Relaxed structures from a DFT study of the etch step (*Ge)(*Si)(*SiH)SiF + HF(g) + H2O(g) → (*Ge)(*Si)SiF2 + *SiH2 + H2O(g) (HF breaking the Si-Si dimer bond, with H2O as the proton's relay; Ge in place of one of the site's Si neighbours) on Si(100)-(2×1), with one H on each dimer atom

They can include metastable forms and reference structures, such as a clean host or a free molecule. Learned potentials proposed many of the starting structures, and made any amorphous part.

A slab (FGeH23Si55), relaxed in r2SCAN+rVV10 with the first 32 atoms held:
80
Lattice="10.8715 0 0 0 10.8715 0 0 0 22.5" pbc="T T F"
H 0.806 0.806 6.005
H 6.239 0.804 6
H 1.912 1.912 6.005
H 7.35 1.914 6
H 3.524 3.524 6.005
H 8.957 3.522 6
H 4.63 4.63 6.005
H 10.068 4.632 6
H 0.804 6.239 6
H 6.242 6.242 6.005
H 7.348 7.348 6.005
H 1.914 7.35 6
H 3.522 8.957 6
H 8.959 8.959 6.005
H 4.632 10.068 6
H 10.066 10.066 6.005
Si 0 0 6.928
Si 5.436 0 6.928
Si 2.718 2.718 6.928
Si 8.154 2.718 6.928
Si 0 5.436 6.928
Si 5.436 5.436 6.928
Si 2.718 8.154 6.928
Si 8.154 8.154 6.928
Si 4.077 1.359 8.287
Si 9.513 1.359 8.287
Si 1.359 4.077 8.287
Si 6.795 4.077 8.287
Si 4.077 6.795 8.287
Si 9.513 6.795 8.287
Si 1.359 9.513 8.287
Si 6.795 9.513 8.287
Si 8.131 0.024 9.643
Si 5.461 2.694 9.644
Si 10.85 2.742 9.644
Si 8.172 5.414 9.642
Si 2.695 5.458 9.644
Si 0.023 8.132 9.641
Si 5.411 8.177 9.644
Si 2.74 10.85 9.644
Si 1.361 1.361 10.922
Si 4.078 4.074 10.918
Si 6.79 6.793 10.92
Si 9.514 9.514 10.917
Si 6.797 1.358 11.087
Si 9.509 4.077 11.078
Si 1.359 6.797 11.08
Si 4.076 9.514 11.083
Si 2.732 2.71 12.236
Si 5.437 5.427 12.24
Si 8.149 8.157 12.23
Si 0.003 10.869 12.235
Si 8.162 2.715 12.486
Si 10.85 5.455 12.468
Si 2.717 8.154 12.482
Si 5.437 10.868 12.487
Si 9.591 1.274 13.729
Si 4.006 1.428 13.731
Si 6.73 4.147 13.728
Si 4.161 6.731 13.726
Si 9.429 6.878 13.722
Si 6.873 9.435 13.726
Si 1.284 9.584 13.727
Ge 1.416 4.016 13.756
Si 4.953 3.207 14.948
Si 3.27 4.933 14.949
Si 7.649 5.942 14.946
Si 5.951 7.649 14.948
Si 10.365 8.658 14.947
Si 8.661 10.359 14.944
Si 2.218 0.493 14.952
Si 0.498 2.173 14.976
H 2.605 0.106 16.341
H 5.32 2.842 16.349
H 8.032 5.566 16.339
H 5.569 8.027 16.34
H 10.742 8.275 16.339
H 8.282 10.74 16.337
H 0.119 2.544 16.37
F 2.877 5.339 16.46

A slab (FGeH23Si55), relaxed in r2SCAN+rVV10 with the first 32 atoms held:
80
Lattice="10.8715 0 0 0 10.8715 0 0 0 25" pbc="T T F"
H 0.806 0.806 6.005
H 6.239 0.804 6
H 1.912 1.912 6.005
H 7.35 1.914 6
H 3.524 3.524 6.005
H 8.957 3.522 6
H 4.63 4.63 6.005
H 10.068 4.632 6
H 0.804 6.239 6
H 6.242 6.242 6.005
H 7.348 7.348 6.005
H 1.914 7.35 6
H 3.522 8.957 6
H 8.959 8.959 6.005
H 4.632 10.068 6
H 10.066 10.066 6.005
Si 0 0 6.928
Si 5.436 0 6.928
Si 2.718 2.718 6.928
Si 8.154 2.718 6.928
Si 0 5.436 6.928
Si 5.436 5.436 6.928
Si 2.718 8.154 6.928
Si 8.154 8.154 6.928
Si 4.077 1.359 8.287
Si 9.513 1.359 8.287
Si 1.359 4.077 8.287
Si 6.795 4.077 8.287
Si 4.077 6.795 8.287
Si 9.513 6.795 8.287
Si 1.359 9.513 8.287
Si 6.795 9.513 8.287
Si 8.131 0.024 9.643
Si 5.461 2.694 9.644
Si 10.85 2.741 9.644
Si 8.173 5.414 9.642
Si 2.695 5.457 9.644
Si 0.023 8.132 9.641
Si 5.411 8.177 9.644
Si 2.74 10.85 9.644
Si 1.361 1.361 10.922
Si 4.078 4.074 10.918
Si 6.79 6.793 10.92
Si 9.514 9.514 10.917
Si 6.797 1.358 11.087
Si 9.509 4.077 11.078
Si 1.359 6.797 11.08
Si 4.076 9.514 11.083
Si 2.732 2.71 12.236
Si 5.437 5.426 12.24
Si 8.149 8.157 12.23
Si 0.003 10.869 12.235
Si 8.163 2.715 12.486
Si 10.849 5.454 12.468
Si 2.717 8.154 12.482
Si 5.437 10.867 12.487
Si 9.591 1.273 13.729
Si 4.006 1.427 13.731
Si 6.73 4.147 13.728
Si 4.162 6.731 13.726
Si 9.428 6.879 13.722
Si 6.872 9.435 13.726
Si 1.284 9.584 13.727
Ge 1.416 4.015 13.757
Si 4.954 3.206 14.949
Si 3.271 4.932 14.948
Si 7.649 5.942 14.946
Si 5.951 7.648 14.948
Si 10.365 8.658 14.946
Si 8.66 10.359 14.945
Si 2.219 0.491 14.952
Si 0.498 2.172 14.976
H 2.606 0.104 16.341
H 5.32 2.841 16.349
H 8.033 5.567 16.339
H 5.568 8.027 16.339
H 10.741 8.275 16.338
H 8.281 10.74 16.338
H 0.118 2.54 16.37
F 2.881 5.339 16.459

A slab (F2GeH26OSi55), relaxed in r2SCAN+rVV10 with the first 32 atoms held:
85
Lattice="10.8715 0 0 0 10.8715 0 0 0 25" pbc="T T F"
H 0.806 0.806 6.005
H 6.239 0.804 6
H 1.912 1.912 6.005
H 7.35 1.914 6
H 3.524 3.524 6.005
H 8.957 3.522 6
H 4.63 4.63 6.005
H 10.068 4.632 6
H 0.804 6.239 6
H 6.242 6.242 6.005
H 7.348 7.348 6.005
H 1.914 7.35 6
H 3.522 8.957 6
H 8.959 8.959 6.005
H 4.632 10.068 6
H 10.066 10.066 6.005
Si 0 0 6.928
Si 5.436 0 6.928
Si 2.718 2.718 6.928
Si 8.154 2.718 6.928
Si 0 5.436 6.928
Si 5.436 5.436 6.928
Si 2.718 8.154 6.928
Si 8.154 8.154 6.928
Si 4.077 1.359 8.287
Si 9.513 1.359 8.287
Si 1.359 4.077 8.287
Si 6.795 4.077 8.287
Si 4.077 6.795 8.287
Si 9.513 6.795 8.287
Si 1.359 9.513 8.287
Si 6.795 9.513 8.287
Si 8.13 0.026 9.643
Si 5.462 2.695 9.645
Si 10.847 2.742 9.643
Si 8.169 5.414 9.643
Si 2.698 5.457 9.644
Si 0.025 8.133 9.641
Si 5.411 8.174 9.645
Si 2.741 10.847 9.642
Si 1.359 1.357 10.915
Si 4.083 4.078 10.922
Si 6.786 6.79 10.926
Si 9.513 9.515 10.912
Si 6.797 1.361 11.089
Si 9.503 4.076 11.078
Si 1.364 6.798 11.078
Si 4.078 9.512 11.084
Si 2.735 2.702 12.223
Si 8.15 8.16 12.224
Si 0.003 10.869 12.232
Si 5.439 5.423 12.258
Si 8.155 2.72 12.496
Si 10.846 5.458 12.456
Si 2.722 8.151 12.487
Si 5.438 10.869 12.486
Si 9.589 1.273 13.727
Si 4.008 1.434 13.726
Ge 1.411 4.009 13.728
Si 4.169 6.737 13.747
Si 9.425 6.876 13.71
Si 6.871 9.433 13.721
Si 1.285 9.584 13.723
Si 6.729 4.151 13.759
Si 2.222 0.494 14.943
Si 3.255 4.921 14.927
Si 10.364 8.655 14.934
Si 8.66 10.356 14.94
Si 0.501 2.173 14.965
Si 4.945 3.202 14.972
Si 7.667 5.947 14.967
Si 5.969 7.653 14.967
H 2.606 0.108 16.334
H 8.117 5.584 16.338
H 5.584 8.076 16.343
H 10.741 8.269 16.327
H 8.285 10.733 16.335
H 0.128 2.552 16.36
H 5.285 2.79 16.362
F 2.735 5.333 16.424
F 5.614 5.376 17.294
H 5.008 5.919 17.808
H 3.147 6.421 17.892
O 3.848 6.745 18.476
H 3.614 6.44 19.357

A slab (F2GeH26OSi55), relaxed in r2SCAN+rVV10 with the first 32 atoms held:
85
Lattice="10.8715 0 0 0 10.8715 0 0 0 25" pbc="T T F"
H 0.806 0.806 6.005
H 6.239 0.804 6
H 1.912 1.912 6.005
H 7.35 1.914 6
H 3.524 3.524 6.005
H 8.957 3.522 6
H 4.63 4.63 6.005
H 10.068 4.632 6
H 0.804 6.239 6
H 6.242 6.242 6.005
H 7.348 7.348 6.005
H 1.914 7.35 6
H 3.522 8.957 6
H 8.959 8.959 6.005
H 4.632 10.068 6
H 10.066 10.066 6.005
Si 0 0 6.928
Si 5.436 0 6.928
Si 2.718 2.718 6.928
Si 8.154 2.718 6.928
Si 0 5.436 6.928
Si 5.436 5.436 6.928
Si 2.718 8.154 6.928
Si 8.154 8.154 6.928
Si 4.077 1.359 8.287
Si 9.513 1.359 8.287
Si 1.359 4.077 8.287
Si 6.795 4.077 8.287
Si 4.077 6.795 8.287
Si 9.513 6.795 8.287
Si 1.359 9.513 8.287
Si 6.795 9.513 8.287
Si 8.127 0.024 9.642
Si 5.46 2.693 9.645
Si 10.853 2.741 9.645
Si 8.174 5.413 9.641
Si 2.696 5.454 9.645
Si 0.023 8.131 9.641
Si 5.411 8.18 9.642
Si 2.74 10.852 9.645
Si 1.367 1.365 10.927
Si 4.075 4.069 10.922
Si 6.791 6.796 10.914
Si 9.51 9.514 10.912
Si 6.793 1.356 11.089
Si 9.512 4.076 11.077
Si 1.359 6.793 11.078
Si 4.078 9.518 11.084
Si 10.87 -0.001 12.226
Si 5.437 5.43 12.229
Si 8.151 8.156 12.229
Si 2.742 2.701 12.256
Si 5.431 0.002 12.498
Si 8.161 2.716 12.48
Si 10.856 5.448 12.471
Si 2.716 8.155 12.474
Si 9.596 1.282 13.725
Si 6.724 4.147 13.712
Si 4.154 6.726 13.716
Si 9.432 6.875 13.719
Si 6.871 9.436 13.723
Si 1.282 9.588 13.709
Si 4.01 1.423 13.77
Ge 1.42 4.011 13.77
Si 7.655 5.929 14.938
Si 5.957 7.632 14.925
Si 10.377 8.652 14.939
Si 8.675 10.352 14.924
Si 2.209 0.476 14.963
Si 0.499 2.166 14.989
Si 4.966 3.218 14.963
Si 3.275 4.935 14.96
H 2.541 0.027 16.341
H 8.025 5.559 16.335
H 5.573 7.995 16.329
H 10.75 8.28 16.334
H 8.309 10.734 16.329
H 0.104 2.532 16.378
H 5.394 2.904 16.353
F 2.887 5.379 16.458
O 5.394 0.027 16.688
H 6.346 0.157 16.781
H 5.261 9.947 16.784
H 4.382 1.037 17.526
F 3.78 1.641 17.937

A slab (F2GeH26OSi55), relaxed in r2SCAN+rVV10 with the first 32 atoms held:
85
Lattice="10.8715 0 0 0 10.8715 0 0 0 25" pbc="T T F"
H 0.806 0.806 6.005
H 6.239 0.804 6
H 1.912 1.912 6.005
H 7.35 1.914 6
H 3.524 3.524 6.005
H 8.957 3.522 6
H 4.63 4.63 6.005
H 10.068 4.632 6
H 0.804 6.239 6
H 6.242 6.242 6.005
H 7.348 7.348 6.005
H 1.914 7.35 6
H 3.522 8.957 6
H 8.959 8.959 6.005
H 4.632 10.068 6
H 10.066 10.066 6.005
Si 0 0 6.928
Si 5.436 0 6.928
Si 2.718 2.718 6.928
Si 8.154 2.718 6.928
Si 0 5.436 6.928
Si 5.436 5.436 6.928
Si 2.718 8.154 6.928
Si 8.154 8.154 6.928
Si 4.077 1.359 8.287
Si 9.513 1.359 8.287
Si 1.359 4.077 8.287
Si 6.795 4.077 8.287
Si 4.077 6.795 8.287
Si 9.513 6.795 8.287
Si 1.359 9.513 8.287
Si 6.795 9.513 8.287
Si 8.128 0.024 9.642
Si 5.458 2.694 9.644
Si 10.852 2.741 9.645
Si 8.175 5.414 9.642
Si 2.696 5.454 9.644
Si 0.024 8.129 9.64
Si 5.411 8.179 9.644
Si 2.74 10.852 9.645
Si 1.366 1.366 10.927
Si 4.076 4.072 10.922
Si 6.792 6.794 10.916
Si 9.511 9.511 10.909
Si 6.792 1.358 11.087
Si 9.512 4.077 11.079
Si 1.358 6.792 11.079
Si 4.077 9.517 11.084
Si 5.44 5.427 12.232
Si 8.15 8.158 12.228
Si 0.001 10.867 12.222
Si 2.734 2.712 12.256
Si 5.432 0.002 12.495
Si 8.157 2.718 12.479
Si 10.855 5.449 12.476
Si 2.719 8.149 12.474
Si 9.586 1.272 13.711
Si 6.722 4.145 13.722
Si 4.161 6.724 13.715
Si 9.427 6.876 13.721
Si 6.868 9.434 13.724
Si 1.283 9.581 13.707
Si 4.012 1.437 13.759
Ge 1.425 4.021 13.784
Si 2.211 0.479 14.946
Si 7.645 5.939 14.94
Si 5.947 7.644 14.941
Si 10.367 8.661 14.933
Si 8.661 10.36 14.933
Si 0.489 2.161 14.964
Si 4.963 3.218 14.98
Si 3.279 4.948 14.98
H 2.578 0.025 16.321
H 0.051 2.521 16.348
H 8.028 5.564 16.334
H 5.563 8.022 16.333
H 10.748 8.289 16.33
H 8.297 10.745 16.331
H 5.401 2.853 16.355
F 2.891 5.465 16.453
F 2.817 2.682 17.177
H 2.253 2.179 17.765
H 0.378 1.451 18.295
H 1.438 0.362 18.458
O 1.261 1.29 18.646

A slab (F2GeH26OSi55), relaxed in r2SCAN+rVV10 with the first 32 atoms held:
85
Lattice="10.8715 0 0 0 10.8715 0 0 0 25" pbc="T T F"
H 0.806 0.806 6.005
H 6.239 0.804 6
H 1.912 1.912 6.005
H 7.35 1.914 6
H 3.524 3.524 6.005
H 8.957 3.522 6
H 4.63 4.63 6.005
H 10.068 4.632 6
H 0.804 6.239 6
H 6.242 6.242 6.005
H 7.348 7.348 6.005
H 1.914 7.35 6
H 3.522 8.957 6
H 8.959 8.959 6.005
H 4.632 10.068 6
H 10.066 10.066 6.005
Si 0 0 6.928
Si 5.436 0 6.928
Si 2.718 2.718 6.928
Si 8.154 2.718 6.928
Si 0 5.436 6.928
Si 5.436 5.436 6.928
Si 2.718 8.154 6.928
Si 8.154 8.154 6.928
Si 4.077 1.359 8.287
Si 9.513 1.359 8.287
Si 1.359 4.077 8.287
Si 6.795 4.077 8.287
Si 4.077 6.795 8.287
Si 9.513 6.795 8.287
Si 1.359 9.513 8.287
Si 6.795 9.513 8.287
Si 8.128 0.024 9.642
Si 5.458 2.694 9.644
Si 10.852 2.742 9.645
Si 8.175 5.414 9.642
Si 2.696 5.454 9.644
Si 0.024 8.129 9.64
Si 5.411 8.179 9.643
Si 2.74 10.853 9.645
Si 1.366 1.367 10.927
Si 4.076 4.072 10.923
Si 6.792 6.794 10.916
Si 9.511 9.512 10.91
Si 6.792 1.358 11.087
Si 9.512 4.077 11.079
Si 1.358 6.792 11.079
Si 4.077 9.517 11.084
Si 5.44 5.427 12.231
Si 8.15 8.158 12.228
Si 0.001 10.867 12.222
Si 2.734 2.712 12.257
Si 5.432 0.003 12.495
Si 8.158 2.718 12.479
Si 10.855 5.449 12.477
Si 2.72 8.149 12.473
Si 9.586 1.272 13.712
Si 6.723 4.146 13.721
Si 4.161 6.725 13.715
Si 9.427 6.875 13.721
Si 6.868 9.433 13.724
Si 1.284 9.581 13.706
Si 4.012 1.437 13.759
Ge 1.425 4.021 13.787
Si 2.21 0.478 14.946
Si 7.645 5.939 14.94
Si 5.946 7.645 14.941
Si 10.367 8.661 14.932
Si 8.661 10.359 14.932
Si 0.488 2.16 14.966
Si 4.965 3.219 14.98
Si 3.28 4.949 14.98
H 2.578 0.026 16.322
H 8.028 5.563 16.333
H 5.561 8.024 16.333
H 10.749 8.289 16.328
H 8.295 10.745 16.33
H 0.053 2.516 16.351
H 5.407 2.854 16.353
F 2.892 5.469 16.451
F 2.823 2.7 17.15
H 2.272 2.195 17.75
H 0.414 1.462 18.326
H 1.487 0.379 18.447
O 1.308 1.303 18.648

A slab (F2GeH24Si55), relaxed in r2SCAN+rVV10 with the first 32 atoms held:
82
Lattice="10.8715 0 0 0 10.8715 0 0 0 25" pbc="T T F"
H 0.806 0.806 6.006
H 6.239 0.804 6
H 1.912 1.912 6.006
H 7.35 1.914 6
H 3.524 3.524 6.006
H 8.957 3.522 6
H 4.63 4.63 6.006
H 10.068 4.632 6
H 0.804 6.239 6
H 6.242 6.242 6.006
H 7.348 7.348 6.006
H 1.914 7.35 6
H 3.522 8.957 6
H 8.959 8.959 6.006
H 4.632 10.068 6
H 10.066 10.066 6.006
Si 0 0 6.928
Si 5.436 0 6.928
Si 2.718 2.718 6.928
Si 8.154 2.718 6.928
Si 0 5.436 6.928
Si 5.436 5.436 6.928
Si 2.718 8.154 6.928
Si 8.154 8.154 6.928
Si 4.077 1.359 8.287
Si 9.513 1.359 8.287
Si 1.359 4.077 8.287
Si 6.795 4.077 8.287
Si 4.077 6.795 8.287
Si 9.513 6.795 8.287
Si 1.359 9.513 8.287
Si 6.795 9.513 8.287
Si 8.131 0.024 9.643
Si 5.463 2.692 9.646
Si 10.869 2.735 9.646
Si 8.159 5.42 9.641
Si 2.692 5.46 9.646
Si 0.022 8.134 9.642
Si 5.419 8.157 9.644
Si 2.733 10.866 9.641
Si 4.077 4.076 10.917
Si 9.513 9.515 10.917
Si 1.387 1.381 10.961
Si 9.511 4.079 11.04
Si 6.772 6.768 10.96
Si 4.075 9.512 11.038
Si 6.799 1.357 11.089
Si 1.355 6.798 11.082
Si 0.006 0.004 12.236
Si 8.147 8.153 12.231
Si 2.774 2.742 12.294
Si 5.403 5.387 12.297
Si 10.824 5.45 12.446
Si 2.717 8.189 12.45
Si 5.422 10.84 12.45
Si 8.185 2.733 12.456
Si 9.588 1.284 13.719
Si 4.033 1.386 13.739
Si 6.759 4.121 13.744
Si 4.158 6.791 13.714
Si 9.427 6.881 13.725
Si 6.868 9.44 13.713
Si 1.277 9.587 13.727
Ge 1.379 4.019 13.757
Si 10.352 8.671 14.944
Si 8.656 10.367 14.923
Si 2.22 0.484 14.957
Si 0.492 2.164 14.985
Si 2.67 5.553 15.023
Si 7.652 5.942 14.954
Si 5.96 7.662 14.956
Si 5.583 2.564 15.057
H 6.601 1.552 15.468
F 1.64 6.587 15.689
H 2.594 0.095 16.348
H 5.009 3.13 16.3
F 3.373 4.869 16.281
H 5.573 8.042 16.345
H 8.288 10.734 16.322
H 0.111 2.532 16.379
H 8.035 5.582 16.35
H 10.681 8.337 16.356

A slab (F2GeH24Si55), relaxed in r2SCAN+rVV10 with the first 32 atoms held:
82
Lattice="10.8715 0 0 0 10.8715 0 0 0 25" pbc="T T F"
H 0.806 0.806 6.005
H 6.239 0.804 6
H 1.912 1.912 6.005
H 7.35 1.914 6
H 3.524 3.524 6.005
H 8.957 3.522 6
H 4.63 4.63 6.005
H 10.068 4.632 6
H 0.804 6.239 6
H 6.242 6.242 6.005
H 7.348 7.348 6.005
H 1.914 7.35 6
H 3.522 8.957 6
H 8.959 8.959 6.005
H 4.632 10.068 6
H 10.066 10.066 6.005
Si 0 0 6.928
Si 5.436 0 6.928
Si 2.718 2.718 6.928
Si 8.154 2.718 6.928
Si 0 5.436 6.928
Si 5.436 5.436 6.928
Si 2.718 8.154 6.928
Si 8.154 8.154 6.928
Si 4.077 1.359 8.287
Si 9.513 1.359 8.287
Si 1.359 4.077 8.287
Si 6.795 4.077 8.287
Si 4.077 6.795 8.287
Si 9.513 6.795 8.287
Si 1.359 9.513 8.287
Si 6.795 9.513 8.287
Si 8.131 0.024 9.643
Si 5.463 2.692 9.646
Si 10.868 2.735 9.645
Si 8.158 5.42 9.641
Si 2.693 5.46 9.646
Si 0.022 8.133 9.642
Si 5.419 8.157 9.643
Si 2.733 10.866 9.641
Si 4.077 4.076 10.917
Si 9.513 9.515 10.917
Si 1.385 1.381 10.96
Si 9.511 4.08 11.04
Si 6.771 6.768 10.96
Si 4.073 9.511 11.038
Si 6.799 1.357 11.088
Si 1.355 6.798 11.082
Si 0.006 0.004 12.236
Si 8.147 8.153 12.23
Si 2.774 2.741 12.292
Si 5.403 5.387 12.298
Si 10.824 5.449 12.447
Si 5.422 10.839 12.448
Si 8.186 2.732 12.455
Si 2.717 8.187 12.453
Si 9.588 1.284 13.719
Si 4.033 1.385 13.736
Si 6.76 4.12 13.742
Si 4.159 6.787 13.718
Si 9.427 6.882 13.724
Si 6.867 9.44 13.712
Si 1.276 9.586 13.728
Ge 1.38 4.016 13.757
Si 10.347 8.673 14.945
Si 8.652 10.369 14.922
Si 2.221 0.484 14.957
Si 0.493 2.163 14.986
Si 2.655 5.564 15.024
Si 7.653 5.941 14.953
Si 5.962 7.662 14.957
Si 5.564 2.581 15.059
H 6.567 1.582 15.53
F 1.609 6.612 15.644
H 2.598 0.097 16.348
H 4.95 3.186 16.264
F 3.322 4.911 16.318
H 8.038 5.58 16.349
H 5.576 8.043 16.346
H 8.282 10.737 16.319
H 0.112 2.531 16.38
H 10.672 8.343 16.359
